Relaxed structures from a DFT study of an O vacancy near the interface of amorphous Al2O3 on amorphous InGaZnO4

They can include metastable forms and reference structures, such as a clean host or a free molecule. Learned potentials proposed many of the starting structures, and made any amorphous part.

A periodic cell (Al52Ga20In20O157Zn20, charge +2), relaxed in HSE06:
269
Lattice="11 0 0 0 11 0 0 0 25.6374" pbc="T T T"
O 7.621 9.474 0.238
O 0.28 9.906 0.235
Ga 8.313 3.734 0.327
In 2.612 3.96 0.516
O 5.699 7.189 0.585
Zn 6.944 0.222 0.716
Zn 3.58 0.542 0.692
O 9.005 5.319 1.048
Ga 5.713 5.319 1.077
In 10.981 6.132 1.144
In 3.601 7.533 1.078
O 1.421 7.709 1.106
In 9.439 9.076 1.082
O 5.911 3.239 1.197
O 3.864 5.406 1.306
O 3.099 2.214 1.642
O 9.1 2.678 1.641
Zn 0.007 2.88 1.649
O 3.358 9.809 1.599
O 0.406 0.948 1.753
Zn 1.481 9.642 1.833
O 0.943 4.476 2.175
O 5.808 0.3 2.338
O 9.68 7.514 2.519
O 8.809 10.561 2.526
Ga 5.822 2.114 2.588
O 6.408 5.6 2.857
Zn 8.457 5.785 2.895
Ga 10.378 0.296 3.119
O 4.339 7.719 3.083
Ga 2.87 2.027 3.44
Zn 8.859 2.847 3.548
O 0.414 9.714 3.483
In 4.298 9.897 3.48
O 1.103 6.72 3.695
O 7.161 2.055 3.857
O 4.617 2.688 3.893
Zn 5.007 4.705 3.963
Ga 1.371 4.877 3.959
Ga 10.77 7.958 3.953
O 2.929 0.362 4.151
O 9.29 4.564 4.248
In 7.419 10.932 4.214
O 1.651 3.009 4.345
Zn 2.919 7.128 4.276
In 6.052 7.372 4.312
O 10.108 1.449 4.525
O 6.044 9.432 4.453
O 3.224 5.188 4.574
Zn 1.617 10.174 5.006
O 7.912 6.963 5.064
O 2.994 8.843 5.138
Ga 5.719 2.428 5.517
O 6.153 4.244 5.537
Zn 0.125 2.923 5.64
O 8.767 10.102 5.599
O 10.671 8.122 5.743
O 0.845 4.895 5.867
In 8.246 5.051 5.935
O 6.639 0.949 6.03
O 5.054 6.85 6.12
In 2.78 4.052 6.362
In 9.784 0.524 6.628
O 4.126 2.347 6.58
In 8.704 8.264 6.642
Zn 0.292 6.528 6.697
O 0.86 10.75 6.715
In 3.891 8.307 6.944
Zn 2.721 0.93 7.059
O 9.746 2.583 7.075
O 1.496 2.544 7.159
Zn 5.616 5.357 7.319
O 4.188 10.406 7.317
O 9.409 6.297 7.358
O 1.778 7.662 7.591
In 6.369 10.876 7.748
O 7.44 4.423 7.76
O 7.03 8.878 7.835
Ga 0.819 9.261 7.828
O 3.949 4.507 8.059
O 8.433 0.427 8.326
In 8.059 2.565 8.489
Ga 4.328 2.701 8.543
O 10.116 8.945 8.461
O 6.024 1.934 8.658
In 0.248 3.017 8.76
Zn 8.544 5.52 8.962
O 3.242 1.179 9.09
O 4.203 8.35 9.071
O 5.869 6.084 9.203
Ga 3.827 10.242 9.176
O 1.928 9.748 9.308
O 10.912 1.11 9.53
O 9.465 3.844 9.607
Zn 2.174 7.604 9.573
In 6.281 8.091 9.58
O 1.614 3.892 10.042
Ga 9.932 7.914 9.998
O 5.548 10.509 9.955
Zn 1.601 0.487 10.118
Ga 4.578 5.279 10.208
O 8.26 7.072 10.152
In 9.311 0.119 10.293
O 4.434 3.404 10.406
O 0.402 6.91 10.373
Zn 5.989 1.513 10.594
O 7.95 1.699 10.642
O 3.133 6.402 10.741
Ga 2.774 2.987 11.237
O 9.723 9.317 11.239
In 9.218 3.03 11.594
In 1.122 5.312 11.581
O 2.062 1.376 11.735
O 3.282 9.323 11.807
O 5.394 5.965 11.893
Zn 7.444 6.297 11.876
Ga 4.186 7.56 11.89
O 5.842 8.567 11.981
Zn 4.932 10.388 11.99
O 5.103 1.285 12.297
O 0.026 3.472 12.329
O 8.114 4.59 12.368
O 9.947 0.922 12.496
O 2.729 4.215 12.593
Ga 0.761 1.227 13.038
Ga 9.827 8.689 12.985
O 8.243 7.685 13.132
Zn 4.21 5.124 13.3
Ga 2.253 9.094 13.338
O 0.565 8.167 13.439
O 0.384 5.586 13.542
O 3.345 7.311 13.486
Ga 5.729 2.172 13.727
O 7.583 2.253 13.699
Ga 6.691 8.502 13.714
O 1.437 10.713 13.899
Al 7.799 4.072 13.996
In 8.643 0.557 14.148
Al 0.112 3.924 14.105
O 5.816 4.023 14.097
O 6.668 10.332 14.08
O 0.749 2.296 14.493
O 9.544 9.755 14.457
Al 0.619 6.852 14.673
O 9.415 3.726 14.785
O 7.549 5.485 15.115
O 5.764 7.654 15.141
O 3.074 9.239 15.094
O 4.141 5.687 15.333
Al 3.7 7.519 15.291
O 5.295 1.458 15.405
Al 5.822 5.288 15.54
Al 1.868 10.449 15.632
O 2.025 6.767 15.684
O 10.191 7.136 15.676
Al 6.223 10.962 15.694
O 3.094 3.344 15.902
O 0.821 4.343 15.857
Al 2.516 5.047 16.046
Al 9.852 8.897 15.973
O 7.879 0.378 16.188
Al 1.378 2.572 16.164
Al 8.594 6.458 16.225
O 2.104 0.978 16.446
O 8.206 8.256 16.38
O 0.43 9.637 16.416
Al 4.567 2.68 16.523
Al 9.527 3.478 16.51
O 5.552 9.753 16.735
O 5.724 4.026 16.838
Al 6.478 8.15 16.847
O 10.614 2.252 17
O 9.017 5.012 17.309
O 4.089 7.668 17.291
O 8.031 2.811 17.353
O 6.857 6.318 17.374
Al 7.233 4.375 17.696
O 2.758 10.093 17.741
Al 7.948 1.11 17.797
O 2.665 5.241 17.844
Al 4.269 9.326 17.856
O 4.282 1.829 18.004
Al 1.029 9.495 18.113
Al 2.643 0.969 18.23
O 1.598 2.672 18.235
Al 2.897 6.888 18.353
O 1.404 7.786 18.479
O 6.517 0.503 18.642
Al 10.992 1.672 18.651
O 6.713 8.495 18.653
O 10.318 9.037 18.706
O 9.38 0.778 18.78
Al 1.494 4.349 18.786
O 0.942 0.169 18.859
O 0.069 5.404 18.864
Al 7.225 6.856 19.144
Al 10.79 7.331 19.249
Al 9.347 5.124 19.34
O 8.991 6.858 19.313
O 7.518 4.713 19.406
Al 5.138 1.457 19.541
O 4.586 9.334 19.646
Al 9.537 10.261 19.701
Al 6.413 9.951 19.802
O 3.325 0.819 19.982
O 3.504 6.741 20.012
O 5.991 6.375 20.324
O 0.442 1.963 20.43
O 6 2.79 20.468
O 1.997 4.29 20.484
O 8.033 10.121 20.495
Al 1.021 0.198 20.747
Al 6.18 4.614 20.839
Al 4.914 7.76 20.777
O 2.028 9.692 20.828
O 5.63 0.327 20.899
O 9.794 4.614 20.957
O 0.216 7.316 20.954
Al 3.741 10.352 21.015
O 10.467 10.427 21.131
Al 3.051 5.528 21.216
O 6.271 8.755 21.439
Al 1.346 2.971 21.526
O 4.456 4.565 21.698
Al 6.639 1.649 21.833
Al 1.678 8.155 21.803
Al 0.142 5.715 21.886
O 3.673 8.36 21.993
Al 7.635 9.612 22.145
O 8.285 2.345 22.259
O 7.215 4.864 22.324
O 1.908 6.32 22.283
Al 8.879 4.183 22.436
O 1.061 0.51 22.522
O 2.739 2.459 22.535
O 0.497 3.985 22.661
O 3.901 10.934 22.78
Al 10.633 10.26 22.903
O 7.05 0.106 23.009
Al 4.198 3.342 22.955
O 9.099 9.064 22.985
O 5.641 2.35 23.147
O 9.806 5.936 23.063
Al 2.517 0.858 23.341
O 0.783 8.864 23.265
O 5.062 6.513 23.476
Al 4.19 7.982 23.636
Al 6.583 5.784 23.719
Al 5.402 10.88 23.746
Al 9.308 7.453 23.771
Al 8.723 1.712 23.876
O 10.032 0.533 24.173
O 9.345 3.536 24.198
O 7.609 7.17 24.192
O 5.426 9.166 24.236
Al 0.127 3.905 24.359
O 4.106 3.478 24.707
O 2.868 8.09 24.757
O 2.164 0.52 24.983
Al 1.072 8.399 25.014
Al 5.756 2.654 25.055
O 6.692 4.619 25.091
O 5.234 0.824 25.246
O 7.54 1.965 25.19
O 1.032 5.118 25.218
O 10.302 7.657 25.222
Al 6.601 8.242 25.194
O 0.592 2.55 25.355
Al 0.463 0.735 25.528

A periodic cell (Al52Ga20In20O157Zn20), relaxed in HSE06:
269
Lattice="11 0 0 0 11 0 0 0 25.6374" pbc="T T T"
O 7.581 9.466 0.211
O 0.261 9.907 0.219
Ga 8.303 3.752 0.3
In 2.585 3.956 0.489
O 5.697 7.197 0.626
Zn 6.91 0.224 0.655
Zn 3.541 0.549 0.666
In 9.408 9.071 1.043
Ga 5.688 5.315 1.065
O 8.981 5.327 1.069
In 10.956 6.133 1.146
In 3.578 7.526 1.052
O 1.391 7.71 1.099
O 5.849 3.227 1.171
O 3.836 5.405 1.274
O 3.058 2.213 1.631
O 9.083 2.685 1.609
Zn 10.992 2.882 1.615
O 3.339 9.808 1.572
O 0.386 0.951 1.719
Zn 1.461 9.64 1.814
O 0.923 4.47 2.177
O 5.808 0.287 2.316
O 9.66 7.528 2.511
O 8.807 10.557 2.48
Ga 5.819 2.107 2.565
O 6.381 5.571 2.851
Zn 8.441 5.794 2.926
Ga 10.372 0.284 3.084
O 4.297 7.702 3.062
Ga 2.852 2.02 3.431
Zn 8.859 2.854 3.52
O 0.414 9.716 3.482
In 4.274 9.877 3.456
O 1.073 6.712 3.692
O 7.172 2.043 3.813
O 4.608 2.662 3.877
Ga 10.752 7.967 3.944
Zn 5.005 4.673 3.98
Ga 1.359 4.869 3.961
O 2.906 0.343 4.115
In 7.387 10.905 4.135
O 9.3 4.55 4.257
Zn 2.891 7.112 4.259
In 6.016 7.331 4.287
O 1.646 3.003 4.36
O 6.03 9.387 4.398
O 10.12 1.45 4.481
O 3.218 5.176 4.559
O 7.893 6.906 5.01
Zn 1.614 10.174 5.028
O 2.976 8.825 5.122
Ga 5.7 2.401 5.509
O 6.174 4.202 5.526
O 8.752 10.073 5.507
Zn 0.132 2.958 5.673
O 10.627 8.109 5.735
O 6.568 0.872 5.939
O 0.861 4.913 5.878
In 8.245 5.01 5.952
O 5.054 6.839 6.12
In 2.79 4.039 6.371
In 9.774 0.54 6.495
O 4.134 2.324 6.584
In 8.657 8.232 6.574
Zn 0.282 6.543 6.718
O 0.828 10.738 6.722
In 3.869 8.299 6.933
O 9.732 2.602 7.034
Zn 2.738 0.941 7.116
O 1.493 2.542 7.188
O 4.153 10.395 7.297
Zn 5.633 5.399 7.385
O 9.395 6.309 7.366
O 1.733 7.698 7.611
In 6.372 10.824 7.676
O 7.434 4.437 7.784
O 7.058 8.818 7.809
Ga 0.822 9.313 7.921
O 3.987 4.497 8.003
O 8.441 0.425 8.156
In 8.089 2.562 8.511
Ga 4.411 2.722 8.56
O 10.134 9.059 8.645
O 6.082 1.896 8.655
In 0.247 3.022 8.815
Zn 8.563 5.513 9.01
O 4.199 8.33 9.028
O 3.333 1.172 9.114
Ga 3.887 10.225 9.189
O 5.913 6.114 9.277
O 1.977 9.771 9.352
O 10.97 1.096 9.55
O 9.444 3.795 9.636
Zn 2.252 7.597 9.58
In 6.297 8.14 9.643
O 5.698 10.39 9.79
O 1.662 3.901 10.026
In 9.368 10.933 9.998
Zn 1.671 0.514 10.147
Ga 9.986 7.906 10.143
O 8.327 7.056 10.223
O 4.51 3.441 10.375
Ga 4.696 5.299 10.369
O 0.485 6.926 10.399
Zn 6.137 1.248 10.559
O 8.089 1.51 10.592
O 3.217 6.434 10.771
Ga 2.863 3.027 11.197
O 9.747 9.369 11.309
In 1.185 5.327 11.613
O 2.18 1.418 11.725
In 9.198 2.848 11.737
O 3.378 9.369 11.869
O 5.443 5.936 12.03
Zn 7.544 6.264 11.968
Ga 4.222 7.527 11.986
O 5.891 8.489 11.952
O 5.257 1.224 12.249
O 10.946 3.693 12.276
O 8.117 4.514 12.409
Zn 4.992 10.337 12.414
O 2.841 4.266 12.524
O 10.129 1.082 12.784
Ga 0.948 1.267 13.071
Ga 9.792 8.923 13.104
O 8.294 7.745 13.212
Zn 4.362 4.902 13.433
Ga 2.288 9.116 13.359
O 3.28 7.366 13.53
O 0.544 8.278 13.45
Ga 5.935 2.044 13.708
O 0.597 5.617 13.654
O 7.786 2.181 13.793
Ga 6.684 8.429 13.761
O 1.533 10.752 13.943
O 5.88 3.848 14.043
Al 0.068 4 14.065
Al 7.769 4.051 14.074
O 6.24 10.177 14.077
O 1.018 2.534 14.348
O 9.478 9.921 14.592
Al 0.652 6.976 14.673
In 9.305 1.054 14.786
O 9.454 3.815 14.86
O 7.487 5.561 15.068
O 3.104 9.232 15.141
O 5.755 7.596 15.229
Al 3.657 7.508 15.337
O 5.316 1.445 15.39
O 4.138 5.695 15.356
O 10.204 7.218 15.632
Al 1.931 10.435 15.686
Al 6.186 10.924 15.673
Al 5.84 5.663 15.826
O 1.989 6.773 15.758
O 3.083 3.397 15.863
Al 9.829 8.962 16.045
Al 1.412 2.533 16.095
O 0.692 4.276 16.103
Al 2.472 5.051 16.09
Al 8.641 6.477 16.095
O 7.823 0.303 16.224
O 2.221 0.998 16.351
Al 4.595 2.742 16.443
O 8.198 8.238 16.386
O 0.449 9.658 16.402
O 10.53 1.877 16.469
Al 9.833 3.561 16.68
O 5.741 4.088 16.8
O 5.538 9.747 16.799
Al 6.512 8.207 16.933
O 8.071 2.792 17.243
O 8.944 5.108 17.233
O 3.985 7.671 17.302
O 6.678 6.373 17.365
Al 7.279 4.299 17.636
O 2.71 10.147 17.725
Al 7.888 1.138 17.778
Al 4.192 9.323 17.844
O 2.573 5.227 17.865
O 4.27 1.916 17.955
O 1.526 2.612 18.088
Al 0.966 9.576 18.12
Al 2.597 1.04 18.179
Al 2.761 6.892 18.337
O 1.356 7.906 18.545
Al 10.831 1.88 18.643
O 10.202 9.078 18.616
O 6.472 0.53 18.652
Al 1.249 4.318 18.652
O 6.735 8.482 18.719
O 0.852 0.238 18.828
O 9.311 0.813 18.756
O 0.099 5.65 18.875
Al 7.208 6.774 19.146
Al 9.439 4.998 19.215
O 7.453 4.724 19.344
O 8.951 6.795 19.315
Al 10.694 7.393 19.264
Al 5.1 1.497 19.488
O 4.551 9.35 19.628
Al 9.482 10.31 19.662
Al 6.378 9.967 19.791
O 3.314 0.874 19.916
O 3.47 6.755 19.957
O 1.921 4.262 20.362
O 5.955 6.385 20.351
O 0.437 1.955 20.451
O 5.968 2.799 20.462
O 7.99 10.173 20.503
Al 0.964 0.227 20.706
Al 4.862 7.773 20.735
Al 6.148 4.62 20.793
O 2.029 9.749 20.826
O 5.564 0.348 20.887
O 9.775 4.674 20.942
O 0.115 7.434 20.985
Al 3.731 10.438 20.957
Al 2.974 5.5 21.086
O 10.432 10.405 21.093
Al 1.315 3.015 21.478
O 6.208 8.783 21.451
O 4.389 4.58 21.656
Al 6.593 1.659 21.812
Al 0.069 5.765 21.82
Al 1.649 8.174 21.76
O 3.621 8.293 21.986
Al 7.593 9.623 22.129
O 8.252 2.346 22.244
O 1.842 6.304 22.169
O 7.181 4.856 22.304
Al 8.858 4.193 22.389
O 1.004 0.48 22.521
O 2.695 2.463 22.506
O 0.47 4.005 22.637
O 3.857 10.935 22.756
Al 4.15 3.363 22.919
Al 10.607 10.252 22.866
O 6.997 0.11 23.002
O 9.059 9.077 22.978
O 5.606 2.381 23.129
O 9.78 5.94 23.07
Al 2.465 0.86 23.303
O 0.756 8.86 23.258
O 5.035 6.481 23.575
Al 4.148 7.945 23.616
Al 6.572 5.769 23.704
Al 9.281 7.463 23.747
Al 5.35 10.855 23.719
Al 8.693 1.722 23.857
O 9.99 0.533 24.168
O 9.315 3.543 24.184
O 7.584 7.167 24.178
O 5.37 9.149 24.233
Al 0.101 3.926 24.323
O 4.067 3.481 24.681
O 2.832 8.067 24.747
O 2.136 0.533 24.958
Al 5.717 2.649 25.023
Al 1.04 8.396 24.995
O 6.688 4.619 25.095
O 5.194 0.817 25.217
O 7.505 1.964 25.172
O 0.999 5.124 25.218
O 10.268 7.66 25.212
Al 6.558 8.225 25.174
O 0.565 2.563 25.325
Al 0.429 0.739 25.489

A periodic cell (Al52Ga20In20O157Zn20, charge +1, net moment 1 μB), relaxed in HSE06:
269
Lattice="11 0 0 0 11 0 0 0 25.6374" pbc="T T T"
O 7.571 9.466 0.214
O 0.252 9.9 0.209
Ga 8.29 3.745 0.293
In 2.571 3.955 0.483
O 5.667 7.185 0.586
Zn 6.907 0.227 0.664
Zn 3.529 0.553 0.663
In 9.4 9.069 1.039
Ga 5.673 5.311 1.055
O 8.958 5.327 1.05
In 10.939 6.126 1.136
In 3.56 7.522 1.056
O 1.378 7.705 1.099
O 5.839 3.236 1.166
O 3.822 5.4 1.275
O 3.049 2.217 1.631
O 9.079 2.685 1.603
Zn 10.988 2.881 1.61
O 3.325 9.816 1.575
O 0.379 0.948 1.71
Zn 1.447 9.643 1.808
O 0.91 4.475 2.173
O 5.803 0.296 2.325
O 9.649 7.526 2.504
O 8.788 10.566 2.464
Ga 5.801 2.118 2.561
O 6.366 5.586 2.837
Zn 8.425 5.8 2.907
Ga 10.354 0.288 3.068
O 4.283 7.711 3.058
Ga 2.838 2.029 3.431
Zn 8.849 2.865 3.51
O 0.396 9.722 3.475
In 4.252 9.888 3.459
O 1.062 6.718 3.699
O 7.155 2.067 3.81
O 4.593 2.676 3.874
Ga 10.738 7.972 3.936
Zn 4.987 4.688 3.961
Ga 1.349 4.878 3.959
O 2.893 0.358 4.129
In 7.361 10.918 4.116
O 9.293 4.564 4.243
Zn 2.877 7.123 4.261
In 6 7.344 4.274
O 1.633 3.015 4.357
O 6.005 9.401 4.41
O 10.11 1.459 4.465
O 3.208 5.189 4.563
O 7.877 6.92 4.993
Zn 1.592 10.185 5.024
O 2.958 8.839 5.121
Ga 5.701 2.424 5.494
O 6.16 4.23 5.513
O 8.73 10.079 5.479
Zn 0.138 2.968 5.672
O 10.613 8.127 5.73
O 6.573 0.899 5.936
O 0.858 4.925 5.888
In 8.236 5.027 5.931
O 5.046 6.862 6.116
In 2.791 4.065 6.382
In 9.76 0.547 6.45
In 8.633 8.242 6.542
O 4.143 2.352 6.591
Zn 0.271 6.562 6.707
O 0.808 10.754 6.721
In 3.861 8.321 6.924
O 9.749 2.6 7.029
Zn 2.747 0.964 7.107
O 1.503 2.551 7.189
O 4.145 10.42 7.293
Zn 5.633 5.413 7.357
O 9.378 6.331 7.353
O 1.722 7.722 7.614
In 6.366 10.84 7.662
O 7.431 4.44 7.762
O 7.063 8.843 7.807
Ga 0.82 9.336 7.922
O 3.996 4.521 8.018
O 8.444 0.435 8.127
In 8.09 2.564 8.472
Ga 4.42 2.737 8.557
O 6.088 1.902 8.658
O 10.141 9.088 8.677
In 0.256 3.028 8.811
Zn 8.544 5.53 8.986
O 4.192 8.352 9.023
O 3.333 1.195 9.133
Ga 3.882 10.253 9.181
O 5.931 6.137 9.255
O 1.975 9.802 9.357
O 10.961 1.141 9.635
O 9.429 3.796 9.609
Zn 2.263 7.63 9.574
In 6.292 8.162 9.63
O 5.691 10.401 9.79
In 9.377 10.905 9.943
O 1.696 3.911 10
Zn 1.67 0.531 10.182
O 8.341 7.059 10.225
Ga 9.994 7.915 10.159
Ga 4.705 5.312 10.33
O 4.532 3.454 10.376
O 0.506 6.954 10.414
Zn 6.144 1.253 10.557
O 8.098 1.469 10.592
O 3.226 6.445 10.763
Ga 2.881 3.028 11.181
O 9.762 9.383 11.325
In 1.252 5.36 11.58
In 9.208 2.842 11.657
O 2.191 1.438 11.766
Zn 7.555 6.253 11.946
O 5.894 8.507 11.945
O 3.375 9.371 11.893
O 5.462 5.947 12.001
Ga 4.233 7.54 11.979
O 10.966 3.706 12.149
O 5.263 1.244 12.253
O 8.16 4.505 12.406
Zn 4.996 10.353 12.407
O 2.848 4.265 12.519
O 10.16 1.174 12.871
Ga 0.991 1.294 13.14
Ga 9.8 8.908 13.107
O 8.302 7.736 13.208
Zn 4.365 4.942 13.404
Ga 2.289 9.113 13.378
O 3.305 7.338 13.53
O 0.554 8.258 13.473
Ga 5.917 2.079 13.713
O 0.616 5.574 13.678
Ga 6.694 8.436 13.741
O 7.765 2.198 13.847
Al 0.016 3.968 13.881
O 5.884 3.891 14.041
O 1.546 10.763 13.984
Al 7.782 4.05 14.061
O 6.259 10.185 14.067
O 1.008 2.62 14.405
O 9.496 9.912 14.599
Al 0.656 6.945 14.686
In 9.275 1.033 14.79
O 9.509 3.819 14.838
O 7.535 5.534 15.087
O 3.114 9.213 15.139
O 5.782 7.584 15.213
Al 3.682 7.497 15.333
O 5.299 1.454 15.387
O 4.165 5.686 15.375
O 10.214 7.191 15.657
Al 1.961 10.423 15.724
Al 6.184 10.936 15.657
Al 5.873 5.625 15.805
O 2.007 6.75 15.757
O 3.074 3.403 15.905
Al 9.852 8.942 16.046
Al 2.532 5.069 16.133
Al 8.641 6.474 16.145
O 7.819 0.324 16.222
Al 1.413 2.55 16.159
O 2.213 1.004 16.379
O 8.216 8.243 16.4
O 0.468 9.638 16.413
Al 4.593 2.732 16.465
O 0.699 4.264 16.472
O 10.551 1.895 16.566
Al 9.868 3.591 16.619
O 5.773 4.056 16.802
O 5.547 9.753 16.775
Al 6.515 8.209 16.906
O 8.146 2.786 17.303
O 8.975 5.078 17.269
O 6.725 6.362 17.347
O 4.029 7.67 17.306
Al 7.3 4.275 17.649
O 2.731 10.119 17.701
Al 7.897 1.121 17.796
O 2.675 5.244 17.901
Al 4.232 9.324 17.853
O 4.267 1.907 17.974
Al 0.993 9.52 18.127
Al 2.618 1.013 18.205
O 1.508 2.574 18.164
Al 2.833 6.902 18.374
Al 1.283 4.344 18.547
O 1.374 7.845 18.532
Al 10.882 1.718 18.606
O 10.232 9.038 18.619
O 6.474 0.522 18.654
O 9.329 0.748 18.746
O 6.715 8.49 18.696
O 0.881 0.177 18.832
O 0.039 5.579 18.867
Al 7.181 6.802 19.14
Al 9.353 5.082 19.283
O 8.927 6.838 19.334
Al 10.716 7.357 19.256
O 7.464 4.723 19.351
Al 5.101 1.477 19.509
O 4.553 9.337 19.639
Al 9.48 10.246 19.67
Al 6.371 9.957 19.808
O 3.324 0.83 19.927
O 3.473 6.764 20.008
O 1.883 4.275 20.329
O 5.946 6.373 20.336
O 0.401 1.915 20.431
O 5.972 2.792 20.454
O 7.988 10.144 20.504
Al 0.951 0.192 20.723
Al 6.13 4.609 20.803
Al 4.866 7.756 20.781
O 2.004 9.713 20.805
O 5.582 0.336 20.897
O 9.755 4.641 20.942
O 0.128 7.385 20.971
Al 3.711 10.382 20.984
Al 2.957 5.476 21.09
O 10.425 10.368 21.098
Al 1.29 3.007 21.431
O 6.217 8.765 21.455
O 4.376 4.553 21.639
Al 6.593 1.652 21.815
Al 0.079 5.734 21.833
Al 1.641 8.153 21.768
O 3.62 8.353 21.993
Al 7.591 9.616 22.143
O 8.243 2.34 22.242
O 1.853 6.293 22.191
O 7.168 4.852 22.299
Al 8.84 4.181 22.402
O 0.999 0.452 22.52
O 2.671 2.454 22.472
O 0.465 3.991 22.62
O 3.852 10.945 22.759
Al 4.129 3.34 22.907
Al 10.596 10.232 22.877
O 7.004 0.108 23.012
O 9.054 9.062 22.985
O 5.59 2.365 23.122
O 9.771 5.926 23.06
Al 2.454 0.863 23.299
O 0.745 8.836 23.254
O 5.026 6.501 23.487
Al 4.142 7.964 23.621
Al 6.55 5.773 23.693
Al 5.346 10.87 23.725
Al 9.271 7.446 23.75
Al 8.68 1.706 23.855
O 9.982 0.524 24.163
O 9.309 3.534 24.177
O 7.57 7.162 24.175
O 5.368 9.159 24.231
Al 0.095 3.914 24.312
O 4.045 3.472 24.667
O 2.824 8.065 24.748
O 2.127 0.533 24.952
Al 5.706 2.658 25.018
Al 1.031 8.385 24.996
O 6.659 4.612 25.073
O 5.189 0.824 25.225
O 7.495 1.969 25.17
O 0.985 5.118 25.205
O 10.259 7.649 25.21
Al 6.552 8.23 25.171
O 0.559 2.557 25.317
Al 0.421 0.734 25.485
